Relaxed structures from a DFT study of Ru(acac)3 adsorbed on Ru(0001) precovered with 5.0 H per nm²

They can include metastable forms and reference structures, such as a clean host or a free molecule. Learned potentials proposed many of the starting structures, and made any amorphous part.

A slab (C15H29O6Ru101), relaxed in rev-vdW-DF2 with the first 50 atoms held:
151
Lattice="13.5531 0 0 -6.7765 11.7373 0 0 0 27.5" pbc="T T F"
Ru 0 1.565 6
Ru 2.711 1.565 6
Ru 5.421 1.565 6
Ru 8.132 1.565 6
Ru 10.842 1.565 6
Ru -1.355 3.912 6
Ru 1.355 3.912 6
Ru 4.066 3.912 6
Ru 6.777 3.912 6
Ru 9.487 3.912 6
Ru -2.711 6.26 6
Ru 0 6.26 6
Ru 2.711 6.26 6
Ru 5.421 6.26 6
Ru 8.132 6.26 6
Ru -4.066 8.607 6
Ru -1.355 8.607 6
Ru 1.355 8.607 6
Ru 4.066 8.607 6
Ru 6.776 8.607 6
Ru -5.421 10.955 6
Ru -2.711 10.955 6
Ru 0 10.955 6
Ru 2.711 10.955 6
Ru 5.421 10.955 6
Ru 1.355 0.782 8.138
Ru 4.066 0.782 8.138
Ru 6.777 0.782 8.138
Ru 9.487 0.782 8.138
Ru 12.198 0.782 8.138
Ru 0 3.13 8.138
Ru 2.711 3.13 8.138
Ru 5.421 3.13 8.138
Ru 8.132 3.13 8.138
Ru 10.843 3.13 8.138
Ru -1.355 5.477 8.138
Ru 1.355 5.477 8.138
Ru 4.066 5.477 8.138
Ru 6.777 5.477 8.138
Ru 9.487 5.477 8.138
Ru -2.711 7.825 8.138
Ru 0 7.825 8.138
Ru 2.711 7.825 8.138
Ru 5.421 7.825 8.138
Ru 8.132 7.825 8.138
Ru -4.066 10.172 8.138
Ru -1.355 10.172 8.138
Ru 1.355 10.172 8.138
Ru 4.066 10.172 8.138
Ru 6.777 10.172 8.138
Ru -0.001 1.562 10.28
Ru 2.698 1.562 10.282
Ru 5.42 1.572 10.261
Ru 8.14 1.558 10.258
Ru 10.852 1.568 10.264
Ru -1.35 3.902 10.267
Ru 1.361 3.902 10.26
Ru 4.072 3.908 10.261
Ru 6.777 3.904 10.261
Ru 9.494 3.91 10.288
Ru -2.708 6.254 10.266
Ru -0.004 6.26 10.26
Ru 2.714 6.262 10.268
Ru 5.421 6.255 10.268
Ru 8.134 6.261 10.267
Ru -4.063 8.609 10.265
Ru -1.352 8.605 10.287
Ru 1.358 8.607 10.262
Ru 4.062 8.606 10.273
Ru 6.779 8.606 10.274
Ru -5.426 10.96 10.27
Ru -2.723 10.961 10.268
Ru 0.001 10.953 10.26
Ru 2.707 10.956 10.259
Ru 5.423 10.958 10.269
Ru 9.534 0.798 12.337
Ru 12.157 0.778 12.331
Ru 10.824 3.139 12.328
Ru 2.716 3.164 12.337
Ru 8.151 3.157 12.337
Ru -1.385 5.476 12.328
Ru 1.351 5.506 12.311
Ru 4.075 5.478 12.328
Ru 6.806 5.479 12.336
Ru 9.489 5.468 12.332
Ru -4.087 10.133 12.332
Ru 6.779 10.142 12.328
Ru 4.093 0.778 12.35
Ru 6.748 0.782 12.38
Ru 5.487 3.181 12.368
Ru -2.736 7.794 12.378
Ru 0.016 7.807 12.367
Ru 2.698 7.787 12.369
Ru 5.437 7.813 12.401
Ru 8.161 7.81 12.351
Ru -1.379 10.153 12.35
Ru 1.368 10.154 12.388
Ru 4.068 10.19 12.361
Ru 1.324 0.692 12.477
Ru -0.013 3.16 12.451
H 8.154 0.031 13.345
H -1.356 6.994 13.427
H 4.053 7.004 13.439
H 6.813 7.032 13.428
H -2.764 9.379 13.433
H 0.011 9.387 13.416
H 2.7 9.399 13.422
H 5.418 9.4 13.421
O 4.677 0.804 14.298
O 2.348 3.407 14.341
C 6.038 1.161 14.391
C 6.277 2.641 14.384
H 7.376 2.86 14.439
C 0.979 3.62 14.444
C 0.373 1.096 14.51
O 1.653 0.641 14.582
C 0.057 2.531 14.555
H 1.185 5.788 14.646
H 11.901 0.359 14.921
H -0.896 2.769 15.041
C 0.692 4.924 15.144
H 6.422 10.869 15.057
C 12.948 0.188 15.224
H -0.385 5.132 15.195
H 7.082 5.061 15.15
Ru 3.185 1.789 15.307
C 5.607 3.486 15.359
H -0.202 11.052 15.4
C 6.707 0.399 15.523
H 7.782 0.623 15.55
C 6.236 4.78 15.793
H 5.491 5.588 15.787
O 4.545 3.151 15.969
H 1.126 4.867 16.158
H 13.033 0.397 16.309
O 3.698 0.258 16.516
H 6.25 0.698 16.483
O 1.939 2.485 16.726
H 6.596 4.661 16.828
H -3.433 9.504 17.337
C -3.729 11.608 17.548
C 1.55 1.843 17.773
H -0.343 2.833 17.962
C -3.276 10.282 18.099
C 2.006 0.583 18.169
H -2.197 10.316 18.306
C 0.523 2.578 18.593
H 0.949 3.526 18.954
H -3.815 10.009 19.014
H 1.566 0.15 19.066
H 0.183 1.988 19.451

A slab (C15H29O6Ru101), relaxed in rev-vdW-DF2 with the first 50 atoms held:
151
Lattice="13.5531 0 0 -6.7765 11.7373 0 0 0 27.5" pbc="T T F"
Ru 0 1.565 6
Ru 2.711 1.565 6
Ru 5.421 1.565 6
Ru 8.132 1.565 6
Ru 10.842 1.565 6
Ru -1.355 3.912 6
Ru 1.355 3.912 6
Ru 4.066 3.912 6
Ru 6.777 3.912 6
Ru 9.487 3.912 6
Ru -2.711 6.26 6
Ru 0 6.26 6
Ru 2.711 6.26 6
Ru 5.421 6.26 6
Ru 8.132 6.26 6
Ru -4.066 8.607 6
Ru -1.355 8.607 6
Ru 1.355 8.607 6
Ru 4.066 8.607 6
Ru 6.776 8.607 6
Ru -5.421 10.955 6
Ru -2.711 10.955 6
Ru 0 10.955 6
Ru 2.711 10.955 6
Ru 5.421 10.955 6
Ru 1.355 0.782 8.138
Ru 4.066 0.782 8.138
Ru 6.777 0.782 8.138
Ru 9.487 0.782 8.138
Ru 12.198 0.782 8.138
Ru 0 3.13 8.138
Ru 2.711 3.13 8.138
Ru 5.421 3.13 8.138
Ru 8.132 3.13 8.138
Ru 10.843 3.13 8.138
Ru -1.355 5.477 8.138
Ru 1.355 5.477 8.138
Ru 4.066 5.477 8.138
Ru 6.777 5.477 8.138
Ru 9.487 5.477 8.138
Ru -2.711 7.825 8.138
Ru 0 7.825 8.138
Ru 2.711 7.825 8.138
Ru 5.421 7.825 8.138
Ru 8.132 7.825 8.138
Ru -4.066 10.172 8.138
Ru -1.355 10.172 8.138
Ru 1.355 10.172 8.138
Ru 4.066 10.172 8.138
Ru 6.777 10.172 8.138
Ru 0.003 10.951 10.247
Ru -0.002 1.561 10.275
Ru 2.7 1.563 10.28
Ru 5.416 1.568 10.261
Ru 8.138 1.556 10.254
Ru 10.849 1.565 10.282
Ru -1.345 3.906 10.26
Ru 1.363 3.904 10.26
Ru 4.073 3.909 10.259
Ru 6.776 3.91 10.263
Ru 9.495 3.906 10.288
Ru -2.708 6.256 10.272
Ru -0.001 6.257 10.263
Ru 2.714 6.263 10.27
Ru 5.42 6.257 10.269
Ru 8.135 6.258 10.261
Ru -4.065 8.609 10.284
Ru -1.35 8.604 10.285
Ru 1.361 8.61 10.271
Ru 4.065 8.606 10.274
Ru 6.778 8.612 10.262
Ru 2.712 10.95 10.252
Ru -5.429 10.959 10.278
Ru -2.72 10.965 10.27
Ru 5.42 10.961 10.255
Ru 6.764 0.771 12.337
Ru 9.502 0.763 12.341
Ru 12.177 0.758 12.329
Ru 10.847 3.148 12.344
Ru 2.721 3.165 12.33
Ru -1.372 5.468 12.328
Ru 1.353 5.506 12.314
Ru 4.096 5.481 12.329
Ru 6.78 5.503 12.319
Ru 9.48 5.468 12.348
Ru 6.742 10.125 12.326
Ru -1.365 10.161 12.344
Ru 4.074 10.184 12.338
Ru 4.093 0.778 12.373
Ru 5.487 3.178 12.366
Ru 8.134 3.154 12.352
Ru -2.704 7.795 12.409
Ru 0.026 7.799 12.369
Ru 2.713 7.809 12.375
Ru 5.438 7.812 12.352
Ru 8.104 7.8 12.376
Ru -4.069 10.157 12.354
Ru 1.364 10.187 12.367
Ru 1.325 0.699 12.471
Ru -0.004 3.154 12.451
H 9.535 2.34 13.417
H -1.325 7 13.437
H 4.078 7.016 13.438
H 9.453 7.008 13.44
H -2.714 9.404 13.428
H 0.025 9.396 13.404
H 2.717 9.424 13.418
H 8.07 9.373 13.422
O 4.759 0.757 14.296
O 2.38 3.369 14.343
C 6.115 1.144 14.364
C 6.316 2.628 14.363
H 7.408 2.882 14.421
C 0.387 1.072 14.5
C 1.017 3.589 14.454
O 1.662 0.6 14.572
C 0.084 2.51 14.554
H 1.238 5.755 14.659
H 11.9 0.383 14.905
H -0.867 2.754 15.04
H 6.379 10.844 14.98
H 7.022 5.101 15.068
C 12.944 0.165 15.191
C 0.738 4.894 15.156
H -0.337 5.109 15.209
Ru 3.228 1.726 15.274
C 5.622 3.463 15.328
H -0.09 11.035 15.344
H 7.923 0.585 15.404
C 6.843 0.379 15.454
C 6.209 4.785 15.739
H 5.43 5.559 15.757
O 4.574 3.099 15.946
H 1.172 4.831 16.17
H 13.042 0.327 16.283
H 6.46 0.69 16.444
O 3.737 0.172 16.46
O 1.989 2.405 16.704
H 6.613 4.686 16.761
H -3.502 9.389 17.224
C -3.707 11.498 17.47
C 1.586 1.738 17.731
H -0.3 2.739 17.932
C -3.277 10.151 17.986
C 2.024 0.464 18.097
H -2.188 10.142 18.139
C 0.56 2.463 18.562
H 0.992 3.4 18.945
H -3.782 9.884 18.922
H 1.571 0.01 18.977
H 0.212 1.857 19.406

A slab (C15H29O6Ru101), relaxed in rev-vdW-DF2 with the first 50 atoms held:
151
Lattice="13.5531 0 0 -6.7765 11.7373 0 0 0 27.5" pbc="T T F"
Ru 0 1.565 6
Ru 2.711 1.565 6
Ru 5.421 1.565 6
Ru 8.132 1.565 6
Ru 10.842 1.565 6
Ru -1.355 3.912 6
Ru 1.355 3.912 6
Ru 4.066 3.912 6
Ru 6.777 3.912 6
Ru 9.487 3.912 6
Ru -2.711 6.26 6
Ru 0 6.26 6
Ru 2.711 6.26 6
Ru 5.421 6.26 6
Ru 8.132 6.26 6
Ru -4.066 8.607 6
Ru -1.355 8.607 6
Ru 1.355 8.607 6
Ru 4.066 8.607 6
Ru 6.776 8.607 6
Ru -5.421 10.955 6
Ru -2.711 10.955 6
Ru 0 10.955 6
Ru 2.711 10.955 6
Ru 5.421 10.955 6
Ru 1.355 0.782 8.138
Ru 4.066 0.782 8.138
Ru 6.777 0.782 8.138
Ru 9.487 0.782 8.138
Ru 12.198 0.782 8.138
Ru 0 3.13 8.138
Ru 2.711 3.13 8.138
Ru 5.421 3.13 8.138
Ru 8.132 3.13 8.138
Ru 10.843 3.13 8.138
Ru -1.355 5.477 8.138
Ru 1.355 5.477 8.138
Ru 4.066 5.477 8.138
Ru 6.777 5.477 8.138
Ru 9.487 5.477 8.138
Ru -2.711 7.825 8.138
Ru 0 7.825 8.138
Ru 2.711 7.825 8.138
Ru 5.421 7.825 8.138
Ru 8.132 7.825 8.138
Ru -4.066 10.172 8.138
Ru -1.355 10.172 8.138
Ru 1.355 10.172 8.138
Ru 4.066 10.172 8.138
Ru 6.777 10.172 8.138
Ru 2.713 10.952 10.244
Ru -0.002 1.561 10.274
Ru 2.701 1.563 10.279
Ru 5.414 1.568 10.26
Ru 8.139 1.556 10.254
Ru 10.848 1.559 10.275
Ru -1.345 3.906 10.268
Ru 1.361 3.906 10.258
Ru 4.073 3.912 10.258
Ru 6.774 3.911 10.265
Ru 9.495 3.907 10.297
Ru -2.707 6.257 10.275
Ru 0.002 6.258 10.259
Ru 2.711 6.264 10.274
Ru 5.421 6.259 10.27
Ru 8.133 6.259 10.26
Ru -4.065 8.611 10.286
Ru -1.352 8.604 10.289
Ru 1.359 8.611 10.264
Ru 4.063 8.605 10.273
Ru 6.777 8.614 10.26
Ru -5.428 10.961 10.277
Ru -2.719 10.968 10.273
Ru 0.008 10.951 10.251
Ru 5.415 10.96 10.263
Ru 9.497 0.749 12.34
Ru 6.764 0.77 12.332
Ru 12.18 0.759 12.33
Ru 2.721 3.167 12.322
Ru -1.353 5.479 12.35
Ru 1.356 5.5 12.318
Ru 4.091 5.484 12.329
Ru 6.781 5.502 12.32
Ru 2.709 7.83 12.35
Ru 6.743 10.13 12.328
Ru -1.359 10.165 12.345
Ru 1.386 10.176 12.343
Ru 4.055 10.171 12.32
Ru 4.093 0.781 12.38
Ru 0.008 3.145 12.447
Ru 8.117 3.147 12.358
Ru 10.844 3.128 12.367
Ru 5.482 3.178 12.365
Ru 9.46 5.482 12.373
Ru -2.704 7.817 12.408
Ru 0.034 7.814 12.367
Ru 5.422 7.824 12.352
Ru 8.105 7.804 12.373
Ru -4.072 10.159 12.354
Ru 1.324 0.7 12.473
H 9.538 2.302 13.414
H 10.852 4.664 13.422
H -1.306 7.019 13.432
H 4.073 7.047 13.434
H 9.432 7.021 13.447
H -2.713 9.409 13.433
H 0.061 9.386 13.407
H 8.065 9.373 13.424
O 4.78 0.744 14.296
C 6.337 2.619 14.35
O 2.405 3.356 14.34
C 6.137 1.134 14.36
H 7.431 2.872 14.408
C 0.405 1.073 14.506
C 1.045 3.583 14.456
O 1.677 0.594 14.576
C 0.107 2.511 14.558
H 1.275 5.751 14.644
H 11.914 0.394 14.908
H -0.845 2.761 15.038
H 6.387 10.848 14.981
C 0.775 4.894 15.149
H 7.046 5.094 15.055
C 12.957 0.169 15.194
H -0.299 5.114 15.208
Ru 3.251 1.715 15.273
C 5.646 3.455 15.316
H -0.065 11.029 15.345
H 7.947 0.581 15.397
C 6.868 0.375 15.451
C 6.232 4.778 15.726
H 5.453 5.553 15.743
O 4.602 3.087 15.938
H 1.216 4.838 16.159
H 13.055 0.328 16.286
H 6.488 0.688 16.442
O 3.768 0.168 16.467
O 2.016 2.401 16.703
H 6.636 4.68 16.748
H -3.401 9.405 17.293
C -3.652 11.514 17.5
C 1.631 1.75 17.747
H -0.26 2.738 17.953
C -3.197 10.186 18.042
C 2.086 0.487 18.131
H -2.109 10.203 18.2
C 0.61 2.483 18.577
H 1.04 3.43 18.935
H 1.651 0.048 19.028
H -3.7 9.927 18.981
H 0.278 1.891 19.438

A slab (C15H29O6Ru101), relaxed in rev-vdW-DF2 with the first 50 atoms held:
151
Lattice="13.5531 0 0 -6.7765 11.7373 0 0 0 27.5" pbc="T T F"
Ru 0 1.565 6
Ru 2.711 1.565 6
Ru 5.421 1.565 6
Ru 8.132 1.565 6
Ru 10.842 1.565 6
Ru -1.355 3.912 6
Ru 1.355 3.912 6
Ru 4.066 3.912 6
Ru 6.777 3.912 6
Ru 9.487 3.912 6
Ru -2.711 6.26 6
Ru 0 6.26 6
Ru 2.711 6.26 6
Ru 5.421 6.26 6
Ru 8.132 6.26 6
Ru -4.066 8.607 6
Ru -1.355 8.607 6
Ru 1.355 8.607 6
Ru 4.066 8.607 6
Ru 6.776 8.607 6
Ru -5.421 10.955 6
Ru -2.711 10.955 6
Ru 0 10.955 6
Ru 2.711 10.955 6
Ru 5.421 10.955 6
Ru 1.355 0.782 8.138
Ru 4.066 0.782 8.138
Ru 6.777 0.782 8.138
Ru 9.487 0.782 8.138
Ru 12.198 0.782 8.138
Ru 0 3.13 8.138
Ru 2.711 3.13 8.138
Ru 5.421 3.13 8.138
Ru 8.132 3.13 8.138
Ru 10.843 3.13 8.138
Ru -1.355 5.477 8.138
Ru 1.355 5.477 8.138
Ru 4.066 5.477 8.138
Ru 6.777 5.477 8.138
Ru 9.487 5.477 8.138
Ru -2.711 7.825 8.138
Ru 0 7.825 8.138
Ru 2.711 7.825 8.138
Ru 5.421 7.825 8.138
Ru 8.132 7.825 8.138
Ru -4.066 10.172 8.138
Ru -1.355 10.172 8.138
Ru 1.355 10.172 8.138
Ru 4.066 10.172 8.138
Ru 6.777 10.172 8.138
Ru 0.002 1.564 10.282
Ru 2.7 1.562 10.279
Ru 5.417 1.569 10.261
Ru 8.141 1.558 10.252
Ru 10.855 1.566 10.263
Ru -1.35 3.899 10.269
Ru 1.352 3.903 10.263
Ru 4.072 3.908 10.26
Ru 6.772 3.909 10.264
Ru 9.492 3.913 10.286
Ru -2.712 6.257 10.26
Ru 0.003 6.26 10.258
Ru 2.714 6.259 10.27
Ru 5.42 6.257 10.268
Ru 8.132 6.256 10.256
Ru -4.068 8.61 10.28
Ru -1.352 8.608 10.282
Ru 1.36 8.607 10.264
Ru 4.065 8.604 10.274
Ru 6.781 8.609 10.267
Ru 0.004 10.95 10.257
Ru -5.431 10.96 10.283
Ru -2.717 10.966 10.27
Ru 2.711 10.952 10.261
Ru 5.421 10.96 10.26
Ru 9.54 0.799 12.334
Ru 12.159 0.762 12.325
Ru 10.791 3.109 12.346
Ru 2.714 3.162 12.323
Ru 8.145 3.159 12.335
Ru -1.379 5.514 12.338
Ru 1.357 5.51 12.314
Ru 4.094 5.477 12.33
Ru 6.79 5.504 12.32
Ru 9.463 5.488 12.325
Ru 6.741 10.121 12.332
Ru -1.372 10.151 12.348
Ru 4.087 10.176 12.342
Ru 4.1 0.78 12.367
Ru 6.76 0.779 12.364
Ru 5.487 3.179 12.371
Ru -2.722 7.787 12.372
Ru 0.019 7.8 12.365
Ru 2.715 7.8 12.374
Ru 5.437 7.815 12.351
Ru 8.125 7.791 12.352
Ru -4.07 10.139 12.355
Ru 1.373 10.151 12.39
Ru 1.332 0.694 12.486
Ru 0.015 3.14 12.533
H 8.164 0.025 13.332
H -1.452 3.978 13.352
H 4.083 7.01 13.437
H -2.738 9.39 13.428
H 0.022 9.386 13.416
H 2.719 9.393 13.424
H 8.097 9.361 13.418
H -1.351 6.992 13.458
O 4.756 0.759 14.299
O 2.432 3.324 14.349
C 6.108 1.149 14.386
C 6.32 2.633 14.364
H 7.42 2.871 14.413
C 0.46 1.014 14.542
C 1.068 3.539 14.487
O 1.738 0.558 14.589
C 0.152 2.446 14.615
H 1.273 5.705 14.672
H 11.984 0.318 14.968
H 6.458 10.773 14.977
H -0.787 2.675 15.128
H 7.038 5.108 15.062
C 13.031 0.087 15.226
C 0.803 4.843 15.196
Ru 3.266 1.712 15.32
C 5.644 3.469 15.343
H -0.271 5.051 15.288
H -0.09 11.057 15.401
C 6.799 0.406 15.516
H 7.871 0.652 15.533
C 6.234 4.792 15.745
H 5.455 5.565 15.77
O 4.609 3.098 15.979
H 1.276 4.791 16.191
H 13.158 0.212 16.32
O 3.797 0.172 16.515
H 6.344 0.704 16.477
O 2.027 2.39 16.753
H 6.65 4.696 16.762
H -3.343 9.407 17.332
C -3.62 11.512 17.549
C 1.649 1.738 17.799
H -0.255 2.701 18.009
C -3.158 10.185 18.089
C 2.115 0.478 18.183
H -2.073 10.213 18.263
C 0.622 2.461 18.63
H 1.039 3.417 18.981
H -3.672 9.914 19.019
H 1.686 0.037 19.081
H 0.302 1.869 19.495

A slab (C15H29O6Ru101, net moment 0.7 μB), relaxed in rev-vdW-DF2 with the first 50 atoms held:
151
Lattice="13.5531 0 0 -6.7765 11.7373 0 0 0 27.5" pbc="T T F"
Ru 0 1.565 6
Ru 2.711 1.565 6
Ru 5.421 1.565 6
Ru 8.132 1.565 6
Ru 10.842 1.565 6
Ru -1.355 3.912 6
Ru 1.355 3.912 6
Ru 4.066 3.912 6
Ru 6.777 3.912 6
Ru 9.487 3.912 6
Ru -2.711 6.26 6
Ru 0 6.26 6
Ru 2.711 6.26 6
Ru 5.421 6.26 6
Ru 8.132 6.26 6
Ru -4.066 8.607 6
Ru -1.355 8.607 6
Ru 1.355 8.607 6
Ru 4.066 8.607 6
Ru 6.776 8.607 6
Ru -5.421 10.955 6
Ru -2.711 10.955 6
Ru 0 10.955 6
Ru 2.711 10.955 6
Ru 5.421 10.955 6
Ru 1.355 0.782 8.138
Ru 4.066 0.782 8.138
Ru 6.777 0.782 8.138
Ru 9.487 0.782 8.138
Ru 12.198 0.782 8.138
Ru 0 3.13 8.138
Ru 2.711 3.13 8.138
Ru 5.421 3.13 8.138
Ru 8.132 3.13 8.138
Ru 10.843 3.13 8.138
Ru -1.355 5.477 8.138
Ru 1.355 5.477 8.138
Ru 4.066 5.477 8.138
Ru 6.777 5.477 8.138
Ru 9.487 5.477 8.138
Ru -2.711 7.825 8.138
Ru 0 7.825 8.138
Ru 2.711 7.825 8.138
Ru 5.421 7.825 8.138
Ru 8.132 7.825 8.138
Ru -4.066 10.172 8.138
Ru -1.355 10.172 8.138
Ru 1.355 10.172 8.138
Ru 4.066 10.172 8.138
Ru 6.777 10.172 8.138
Ru -1.356 8.606 10.247
Ru 0.006 1.565 10.274
Ru 2.707 1.569 10.257
Ru 5.416 1.568 10.274
Ru 8.133 1.564 10.267
Ru 10.844 1.56 10.252
Ru -1.358 3.912 10.27
Ru 1.355 3.907 10.265
Ru 4.071 3.914 10.259
Ru 6.78 3.925 10.285
Ru 9.491 3.912 10.268
Ru -2.715 6.26 10.287
Ru 0.006 6.264 10.266
Ru 2.705 6.26 10.276
Ru 5.431 6.263 10.281
Ru 8.121 6.261 10.29
Ru -4.069 8.604 10.283
Ru 1.353 8.603 10.267
Ru 4.074 8.604 10.26
Ru 6.773 8.601 10.257
Ru -5.423 10.954 10.265
Ru -2.708 10.954 10.268
Ru 0 10.953 10.272
Ru 2.711 10.955 10.278
Ru 5.425 10.952 10.281
Ru 4.058 0.79 12.345
Ru 2.731 3.137 12.347
Ru 5.403 3.102 12.315
Ru 8.139 3.114 12.348
Ru 10.882 3.123 12.339
Ru 1.346 5.465 12.348
Ru 4.039 5.478 12.321
Ru 2.71 7.85 12.338
Ru 5.426 7.851 12.329
Ru -1.362 10.146 12.344
Ru -4.058 10.169 12.337
Ru 1.37 0.778 12.367
Ru 6.765 0.776 12.361
Ru 9.496 0.773 12.361
Ru 12.192 0.79 12.374
Ru -0.006 3.153 12.353
Ru -1.335 5.469 12.353
Ru 6.744 5.467 12.45
Ru 9.503 5.491 12.366
Ru -2.691 7.846 12.352
Ru -0.021 7.837 12.35
Ru 8.122 7.852 12.359
Ru 1.359 10.147 12.352
Ru 4.07 10.133 12.355
Ru 6.784 10.147 12.352
H 5.404 0.008 13.417
H 8.13 0.02 13.421
H 10.84 0.021 13.428
H 1.388 2.361 13.416
H -2.683 4.665 13.428
H 1.349 7.044 13.41
H -4.065 7.066 13.412
H -6.753 11.724 13.415
H 8.903 3.001 14.186
H 5.739 4.13 14.611
H 3.744 5.406 14.555
H -4.232 10.681 14.584
C 6.399 5.005 14.736
H 7.297 2.52 14.953
C 8.15 3.205 15.025
C 7.746 4.643 15.133
H 3.756 7.106 15.181
C 4.186 6.104 15.302
C 5.687 6.14 15.28
H -2.724 11.015 15.517
C -3.749 10.631 15.582
O 8.591 5.427 15.662
O -4.835 8.549 15.739
H 8.775 2.939 15.892
O 6.215 7.11 15.905
C -3.825 9.239 16.13
H -4.347 11.303 16.223
H 3.88 5.713 16.291
Ru 8.027 7.003 16.807
C -2.836 8.801 17.03
H -1.971 9.452 17.156
O -3.823 6.769 17.812
C -2.845 7.608 17.762
O 7.22 5.521 17.902
H -1.183 6.318 18.129
O 7.442 8.435 18.058
C -1.646 7.21 18.579
H -0.898 8.009 18.627
H 5.396 3.942 18.969
C 6.602 5.714 19.014
C 6.788 8.217 19.144
H 5.832 10.126 19.282
H -1.962 6.935 19.596
C 6.385 6.96 19.624
C 6.081 4.457 19.66
H 6.918 3.77 19.856
C 6.444 9.465 19.913
H 7.366 10.014 20.156
H 5.555 4.661 20.6
H 5.833 6.953 20.562
H 5.9 9.244 20.838

A slab (H8Ru100), relaxed in rev-vdW-DF2 with the first 50 atoms held:
108
Lattice="13.5531 0 0 -6.7765 11.7373 0 0 0 27.5" pbc="T T F"
Ru 0 1.565 6
Ru 2.711 1.565 6
Ru 5.421 1.565 6
Ru 8.132 1.565 6
Ru 10.842 1.565 6
Ru -1.355 3.912 6
Ru 1.355 3.912 6
Ru 4.066 3.912 6
Ru 6.777 3.912 6
Ru 9.487 3.912 6
Ru -2.711 6.26 6
Ru 0 6.26 6
Ru 2.711 6.26 6
Ru 5.421 6.26 6
Ru 8.132 6.26 6
Ru -4.066 8.607 6
Ru -1.355 8.607 6
Ru 1.355 8.607 6
Ru 4.066 8.607 6
Ru 6.776 8.607 6
Ru -5.421 10.955 6
Ru -2.711 10.955 6
Ru 0 10.955 6
Ru 2.711 10.955 6
Ru 5.421 10.955 6
Ru 1.355 0.782 8.138
Ru 4.066 0.782 8.138
Ru 6.777 0.782 8.138
Ru 9.487 0.782 8.138
Ru 12.198 0.782 8.138
Ru 0 3.13 8.138
Ru 2.711 3.13 8.138
Ru 5.421 3.13 8.138
Ru 8.132 3.13 8.138
Ru 10.843 3.13 8.138
Ru -1.355 5.477 8.138
Ru 1.355 5.477 8.138
Ru 4.066 5.477 8.138
Ru 6.777 5.477 8.138
Ru 9.487 5.477 8.138
Ru -2.711 7.825 8.138
Ru 0 7.825 8.138
Ru 2.711 7.825 8.138
Ru 5.421 7.825 8.138
Ru 8.132 7.825 8.138
Ru -4.066 10.172 8.138
Ru -1.355 10.172 8.138
Ru 1.355 10.172 8.138
Ru 4.066 10.172 8.138
Ru 6.777 10.172 8.138
Ru 0.002 1.565 10.273
Ru 2.711 1.567 10.273
Ru 5.421 1.566 10.273
Ru 8.133 1.563 10.277
Ru 10.843 1.567 10.281
Ru -1.35 3.908 10.255
Ru 1.357 3.913 10.272
Ru 4.069 3.905 10.264
Ru 6.772 3.913 10.264
Ru 9.49 3.908 10.265
Ru -2.71 6.258 10.275
Ru 0.002 6.257 10.272
Ru 2.713 6.257 10.27
Ru 5.422 6.258 10.274
Ru 8.133 6.257 10.267
Ru -4.067 8.607 10.281
Ru -1.352 8.606 10.279
Ru 1.357 8.61 10.272
Ru 4.068 8.607 10.281
Ru 6.777 8.61 10.263
Ru -5.425 10.954 10.27
Ru -2.713 10.955 10.266
Ru -0.002 10.955 10.261
Ru 2.716 10.951 10.259
Ru 5.42 10.96 10.252
Ru 1.36 0.793 12.336
Ru 4.066 0.799 12.335
Ru 6.765 0.788 12.335
Ru 12.209 0.779 12.333
Ru 0.008 3.126 12.331
Ru 2.709 3.131 12.333
Ru 5.427 3.127 12.332
Ru 8.117 3.139 12.349
Ru 1.358 5.469 12.336
Ru 6.776 5.466 12.333
Ru 9.473 5.461 12.349
Ru 6.753 10.18 12.344
Ru 9.485 0.777 12.355
Ru 10.86 3.141 12.35
Ru -1.342 5.45 12.35
Ru 4.074 5.453 12.35
Ru -2.708 7.802 12.404
Ru 0.028 7.789 12.379
Ru 2.713 7.806 12.378
Ru 5.444 7.812 12.356
Ru 8.098 7.802 12.375
Ru -4.067 10.209 12.375
Ru -1.358 10.21 12.373
Ru 1.351 10.195 12.37
Ru 4.09 10.192 12.35
H 9.491 2.349 13.415
H -1.328 7.002 13.434
H 4.071 7.013 13.426
H 9.462 7.014 13.429
H -2.712 9.431 13.418
H 0.019 9.424 13.413
H 2.714 9.424 13.406
H 8.087 9.415 13.41
